Relaxed structures: GaAs0.8125Sb0.1875/In0.375Ga0.625P on GaAs(001)

Each layer is strained to the substrate's lattice, and an alloy is one quasirandom cell.

A superlattice of the two layers (As20Ga39In9P24Sb4), relaxed in r2SCAN:
96
Lattice="7.9917 0 0 0 7.9917 0 0 0 34.1206" pbc="T T T"
Ga 0 4.008 0.73
Ga 0 7.977 0.723
Ga 3.996 4.038 0.793
Ga 3.996 7.948 0.763
As 1.977 4.002 2.175
As 6.015 4.002 2.175
As 1.982 7.983 2.163
As 6.009 7.983 2.163
Ga 2.002 1.995 3.602
Ga 5.99 1.995 3.602
Ga 1.916 5.994 3.564
Ga 6.075 5.994 3.564
As 0 1.995 5.014
As 0 5.994 5.041
As 3.996 1.995 5.063
Sb 3.996 5.993 5.085
Ga 0 0.008 6.441
Ga 0 3.986 6.442
Ga 3.996 0.089 6.592
Ga 3.996 3.903 6.591
As 1.942 0.016 7.93
As 6.05 0.016 7.93
As 1.944 3.977 7.934
As 6.048 3.977 7.934
Ga 1.907 5.995 9.343
Ga 6.085 5.995 9.343
Ga 1.89 1.994 9.357
Ga 6.101 1.994 9.357
As 0 1.995 10.861
Sb 3.996 1.986 10.861
As 0 5.993 10.873
Sb 3.996 6.002 10.878
Ga 0 0.023 12.299
Ga 0 3.969 12.295
Ga 3.996 0.008 12.505
Ga 3.996 3.985 12.466
As 1.938 0.032 13.82
As 6.054 0.032 13.82
As 1.957 3.959 13.79
As 6.034 3.959 13.79
Ga 1.896 5.979 15.147
Ga 6.095 5.979 15.147
Ga 1.986 2.01 15.299
Ga 6.006 2.009 15.299
As 0 5.918 16.629
Sb 3.996 5.998 16.636
As 0 2.078 16.722
As 3.996 1.987 16.753
Ga 3.996 0.027 18.237
Ga 0 4.039 18.167
Ga 3.996 3.959 18.206
In 0 7.954 18.224
P 1.993 4.075 19.504
P 5.999 4.075 19.504
P 2.106 7.905 19.637
P 5.885 7.905 19.637
In 2.022 2.035 21.01
In 5.97 2.035 21.01
Ga 2.04 5.948 20.974
Ga 5.952 5.948 20.974
P 0 5.984 22.247
P 3.996 5.88 22.377
P 0 1.991 22.468
P 3.996 2.109 22.559
In 0 4.044 23.89
Ga 3.996 4.035 23.891
In 0 7.929 23.891
In 3.996 7.951 23.884
P 2.106 4.019 25.315
P 5.886 4.019 25.315
P 2.001 7.984 25.431
P 5.99 7.984 25.431
Ga 2.035 2.041 26.681
Ga 5.957 2.041 26.681
Ga 2.035 5.965 26.674
Ga 5.957 5.965 26.674
P 0 5.887 27.903
P 0 2.121 27.955
P 3.996 5.993 28.02
P 3.996 2.005 28.074
In 0 7.97 29.329
Ga 0 4.04 29.352
Ga 3.996 4.038 29.369
Ga 3.996 7.953 29.37
P 1.997 4.095 30.68
P 5.994 4.095 30.68
P 2.089 7.897 30.755
P 5.903 7.897 30.754
In 2.029 2.019 32.131
In 5.963 2.019 32.131
Ga 2.016 5.977 32.134
Ga 5.976 5.977 32.134
P 0 5.991 33.471
P 3.996 5.972 33.503
P 0 1.999 33.605
P 3.996 2.012 33.689
